Relaxed structures from a DFT study of the ligand transfer O* + Htfac → O-H* + tfac* (tfac = trifluoroacetylacetonate), which hands tfac to a top In atom (originally bonded to 5 O) on bare bixbyite In2O3(111)

They can include metastable forms and reference structures, such as a clean host or a free molecule. Learned potentials proposed many of the starting structures, and made any amorphous part.

A slab (C5F3H5In48O74), relaxed in r2SCAN+rVV10 with the first 40 atoms held:
135
Lattice="14.3236 0 0 -7.1618 12.4046 0 0 0 27.5" pbc="T T F"
O -0.072 6.263 6
O 1.769 9.211 6
O -1.705 9.331 6
O 3.417 6.011 6.369
O -3.668 6.436 6.37
O 0.243 12.359 6.369
O 10.505 0.03 6.508
O 8.788 2.981 6.468
O 1.933 3.287 6.508
O 5.347 3.3 6.468
O 7.343 6.12 6.468
O 9.039 9.083 6.508
In -0.003 8.268 6.784
In 6.966 1.944 6.857
In 9.152 5.06 6.857
In 5.36 5.396 6.857
In -1.804 5.543 6.966
In 3.259 8.071 6.965
In -1.463 11.191 6.966
In 10.611 2.016 7.104
In 3.6 2.203 7.105
In 1.517 5.307 7.093
In 7.267 8.181 7.105
In -3.327 8.433 7.094
In 1.802 11.065 7.093
In 0.326 2.225 7.333
In -5.4 11.005 7.333
In 5.066 11.575 7.333
O 1.904 0.682 7.372
O 12.775 1.308 7.37
O 6.798 10.41 7.373
O 5.116 0.781 7.595
O 11.085 4.04 7.595
O 5.277 7.579 7.595
O -0.346 4.232 7.854
O 3.665 9.989 7.854
O -3.326 10.585 7.854
O 1.596 7.308 8.069
O -1.633 7.364 8.07
O 0.03 10.133 8.069
O 7.221 2.196 8.957
O 5.452 5.05 8.959
O 8.808 5.15 8.957
O 10.52 1.815 9.234
O 3.475 2.386 9.237
O 7.485 8.199 9.236
O 1.932 4.866 9.373
O -3.917 8.293 9.369
O 1.976 11.65 9.362
O 0.31 1.991 9.467
O -5.597 11.136 9.468
O 5.285 11.682 9.468
In 2.046 0.824 9.816
In 5.35 1.289 9.751
In 12.584 1.362 9.827
In 10.529 3.986 9.754
In 5.59 7.12 9.768
In 6.85 10.213 9.829
In -0.002 4.139 9.974
In 7.162 4.134 9.967
In -3.583 10.329 9.97
In 3.579 10.342 9.97
In 1.746 6.907 10.131
In -2.053 7.439 10.116
In 0.308 10.454 10.113
In 8.717 1.144 10.189
In 3.793 4.286 10.205
In 8.966 6.976 10.192
O -0.326 6.271 10.47
O 1.882 9.007 10.462
O -1.57 9.531 10.483
O -1.934 3.399 10.58
O 5.179 9.032 10.578
O -3.252 12.37 10.574
O 6.826 0.062 10.712
O 10.84 5.881 10.712
O 3.811 6.44 10.753
O 5.526 3.108 10.984
O 8.866 3.215 10.989
O 7.104 6.066 10.987
O 1.619 0.89 11.865
O 12.726 0.962 11.879
O 7.131 10.533 11.881
O 0.339 4.037 12.105
O -3.842 10.081 12.094
O 3.494 10.691 12.087
O 9.044 0.688 12.348
O 3.245 4.193 12.352
O 9.198 7.483 12.357
O 1.541 6.967 12.486
In -0.338 6.051 12.61
O -1.915 7.583 12.583
In 2.097 9.096 12.598
In -1.762 9.66 12.617
O 0.361 10.26 12.576
In 7.056 0.072 12.837
In 10.71 6.055 12.84
In -3.839 12.218 12.817
In -1.523 2.959 12.854
In 3.653 6.229 12.924
In 5.349 9.597 12.854
In 11.062 0.193 12.979
In 1.799 2.715 12.956
In 8.618 9.475 12.989
In 8.96 2.864 13.089
In 5.187 3.2 13.077
In 7.342 6.32 13.086
In 7.157 12.395 13.149
O -1.948 4.973 13.426
O 3.807 8.245 13.437
O 6.978 2.126 13.496
O 8.964 4.96 13.483
O 5.533 5.283 13.491
O -1.882 11.58 13.458
O 3.673 1.795 13.551
O 10.903 2.248 13.59
O 6.915 8.312 13.592
O 5.392 11.457 13.948
O 0.076 1.992 13.955
O -5.454 11.345 13.958
F 0.373 6.423 15.113
O 2.952 5.582 15.179
H 4.294 4.532 15.419
C 2.067 4.813 15.634
O 4.572 3.603 15.658
C 3.504 2.883 15.94
C 2.232 3.455 15.93
H 4.678 1.124 15.97
C 0.716 5.454 16.005
F -0.281 4.581 16.059
H 2.927 0.859 16.191
H 1.383 2.854 16.222
C 3.767 1.513 16.421
F 0.828 6.054 17.195
H 3.895 1.547 17.509

A slab (C5F3H5In48O74), relaxed in r2SCAN+rVV10 with the first 40 atoms held:
135
Lattice="14.3236 0 0 -7.1618 12.4046 0 0 0 27.5" pbc="T T F"
O -0.072 6.263 6
O 1.769 9.211 6
O -1.705 9.331 6
O 3.417 6.011 6.369
O -3.668 6.436 6.37
O 0.243 12.359 6.369
O 10.505 0.03 6.508
O 8.788 2.981 6.468
O 1.933 3.287 6.508
O 5.347 3.3 6.468
O 7.343 6.12 6.468
O 9.039 9.083 6.508
In -0.003 8.268 6.784
In 6.966 1.944 6.857
In 9.152 5.06 6.857
In 5.36 5.396 6.857
In -1.804 5.543 6.966
In 3.259 8.071 6.965
In -1.463 11.191 6.966
In 10.611 2.016 7.104
In 3.6 2.203 7.105
In 1.517 5.307 7.093
In 7.267 8.181 7.105
In -3.327 8.433 7.094
In 1.802 11.065 7.093
In 0.326 2.225 7.333
In -5.4 11.005 7.333
In 5.066 11.575 7.333
O 1.904 0.682 7.372
O 12.775 1.308 7.37
O 6.798 10.41 7.373
O 5.116 0.781 7.595
O 11.085 4.04 7.595
O 5.277 7.579 7.595
O -0.346 4.232 7.854
O 3.665 9.989 7.854
O -3.326 10.585 7.854
O 1.596 7.308 8.069
O -1.633 7.364 8.07
O 0.03 10.133 8.069
O 7.217 2.201 8.956
O 5.447 5.049 8.957
O 8.798 5.148 8.953
O 10.519 1.814 9.234
O 3.473 2.386 9.231
O 7.486 8.202 9.234
O 1.931 4.865 9.366
O -3.911 8.295 9.363
O 1.979 11.641 9.37
O 0.308 1.986 9.467
O -5.598 11.136 9.47
O 5.28 11.679 9.47
In 5.35 1.286 9.75
In 2.043 0.825 9.815
In 12.583 1.358 9.834
In 10.529 3.986 9.752
In 5.599 7.125 9.754
In 6.851 10.218 9.834
In -0.001 4.133 9.974
In 7.156 4.134 9.968
In -3.574 10.327 9.98
In 3.575 10.335 9.978
In 1.733 6.911 10.117
In -2.047 7.446 10.128
In 0.298 10.46 10.117
In 8.719 1.146 10.186
In 3.789 4.281 10.185
In 8.97 6.974 10.179
O -0.304 6.269 10.468
O 1.863 8.999 10.495
O -1.563 9.545 10.504
O -1.933 3.397 10.581
O 5.179 9.031 10.583
O -3.263 12.378 10.558
O 6.841 0.073 10.705
O 10.839 5.871 10.699
O 3.796 6.457 10.712
O 5.511 3.108 10.987
O 8.862 3.218 10.987
O 7.085 6.062 10.982
O 1.636 0.924 11.876
O 12.729 0.961 11.887
O 7.129 10.547 11.886
O 0.341 4.034 12.101
O -3.841 10.075 12.099
O 3.491 10.685 12.101
O 9.05 0.703 12.348
O 3.238 4.221 12.348
O 9.179 7.478 12.313
O -1.928 7.556 12.478
In -0.341 6.044 12.607
O 1.539 6.958 12.583
In 2.081 9.102 12.629
O 0.355 10.271 12.645
In -1.768 9.645 12.667
In 7.071 0.097 12.837
In 10.715 6.077 12.831
In 3.702 6.256 12.839
In -3.856 12.252 12.806
In -1.522 2.965 12.86
In 5.355 9.608 12.858
In 11.063 0.198 12.986
In 1.799 2.735 12.996
In 8.627 9.473 12.98
In 8.965 2.882 13.087
In 5.167 3.217 13.078
In 7.353 6.329 13.078
In -7.16 12.403 13.17
O -1.91 11.657 13.317
O -1.944 4.982 13.444
O 3.811 8.24 13.446
O 6.977 2.159 13.507
O 8.972 4.975 13.486
O 5.526 5.294 13.485
O 3.663 1.846 13.645
O 10.904 2.256 13.592
O 6.916 8.318 13.587
O 0.071 2.003 13.96
O -5.447 11.346 13.955
O 5.391 11.462 13.957
F -4.069 8.302 14.881
O -1.505 9.317 15.085
H -0.492 10.616 15.272
H 4.922 1.38 15.581
O -0.358 11.563 15.577
C -2.443 9.753 15.817
C -3.58 8.758 16.079
C -1.49 11.942 16.122
C 5.534 0.972 16.406
H 6.496 1.477 16.409
C -2.515 11.028 16.361
F -3.122 7.689 16.731
F -4.599 9.272 16.752
H -3.406 11.354 16.874
H 4.984 1.143 17.33

A slab (C5F3H5In48O74), relaxed in r2SCAN+rVV10 with the first 40 atoms held:
135
Lattice="14.3236 0 0 -7.1618 12.4046 0 0 0 27.5" pbc="T T F"
O -0.072 6.263 6
O 1.769 9.211 6
O -1.705 9.331 6
O 3.417 6.011 6.369
O -3.668 6.436 6.37
O 0.243 12.359 6.369
O 10.505 0.03 6.508
O 8.788 2.981 6.468
O 1.933 3.287 6.508
O 5.347 3.3 6.468
O 7.343 6.12 6.468
O 9.039 9.083 6.508
In -0.003 8.268 6.784
In 6.966 1.944 6.857
In 9.152 5.06 6.857
In 5.36 5.396 6.857
In -1.804 5.543 6.966
In 3.259 8.071 6.965
In -1.463 11.191 6.966
In 10.611 2.016 7.104
In 3.6 2.203 7.105
In 1.517 5.307 7.093
In 7.267 8.181 7.105
In -3.327 8.433 7.094
In 1.802 11.065 7.093
In 0.326 2.225 7.333
In -5.4 11.005 7.333
In 5.066 11.575 7.333
O 1.904 0.682 7.372
O 12.775 1.308 7.37
O 6.798 10.41 7.373
O 5.116 0.781 7.595
O 11.085 4.04 7.595
O 5.277 7.579 7.595
O -0.346 4.232 7.854
O 3.665 9.989 7.854
O -3.326 10.585 7.854
O 1.596 7.308 8.069
O -1.633 7.364 8.07
O 0.03 10.133 8.069
O 7.217 2.204 8.957
O 5.449 5.051 8.962
O 8.809 5.153 8.959
O 10.516 1.819 9.233
O 3.47 2.39 9.237
O 7.489 8.198 9.233
O 1.933 4.867 9.378
O -3.915 8.293 9.37
O 1.974 11.651 9.362
O 0.309 1.991 9.468
O -5.597 11.142 9.468
O 5.283 11.679 9.461
In 2.047 0.829 9.834
In 5.345 1.293 9.753
In 12.58 1.36 9.81
In 10.525 3.989 9.752
In 5.593 7.12 9.763
In 6.85 10.213 9.816
In 0.005 4.137 9.977
In 7.155 4.137 9.973
In -3.585 10.335 9.974
In 3.576 10.342 9.967
In 1.748 6.907 10.129
In -2.048 7.44 10.114
In 0.305 10.457 10.118
In 8.713 1.146 10.189
In 3.788 4.283 10.218
In 8.97 6.977 10.192
O -0.316 6.276 10.486
O 1.879 8.997 10.463
O -1.573 9.526 10.478
O -1.934 3.404 10.576
O 5.18 9.034 10.565
O -3.252 12.375 10.581
O 6.825 0.073 10.708
O 10.854 5.879 10.717
O 3.807 6.443 10.745
O 5.513 3.112 10.993
O 8.864 3.221 10.989
O 7.107 6.07 10.987
O 1.63 0.907 11.884
O 12.706 0.95 11.853
O 7.132 10.532 11.867
O 0.337 4.032 12.109
O -3.839 10.085 12.095
O 3.485 10.7 12.076
O 9.039 0.698 12.351
O 3.233 4.219 12.382
O 9.208 7.481 12.353
O 0.355 10.276 12.538
In -0.325 6.047 12.622
O 1.538 6.974 12.564
O -1.907 7.582 12.602
In 2.091 9.109 12.597
In -1.763 9.666 12.611
In 7.048 0.085 12.836
In -1.535 2.953 12.806
In 10.726 6.063 12.843
In 5.358 9.605 12.834
In 3.712 6.246 12.907
In -3.839 12.237 12.857
In 11.055 0.195 12.973
In 1.792 2.72 13.018
In 8.623 9.475 12.981
In 8.957 2.869 13.088
In 5.166 3.199 13.093
In 7.359 6.318 13.089
In 7.153 12.386 13.13
O 3.828 8.26 13.384
O -1.882 11.584 13.449
O 6.976 2.14 13.49
O -1.931 4.974 13.471
O 8.987 4.964 13.492
O 5.558 5.268 13.478
O 3.663 1.821 13.597
O 10.906 2.258 13.588
O 6.921 8.311 13.579
O 0.024 1.967 13.924
O -5.467 11.337 13.945
O 5.384 11.456 13.938
H 2.442 4.644 15.232
O 2.965 6.075 15.237
F 1.451 8.89 15.181
O 1.709 3.945 15.363
H -1.392 4.228 15.818
C 1.96 6.628 15.758
H -0.38 2.761 15.905
C 0.679 4.587 15.872
C 0.765 5.965 16.06
C 2.068 8.119 16.133
C -0.494 3.784 16.258
F 3.312 8.522 16.255
H -0.055 6.488 16.528
H -0.606 3.822 17.346
F 1.416 8.365 17.278
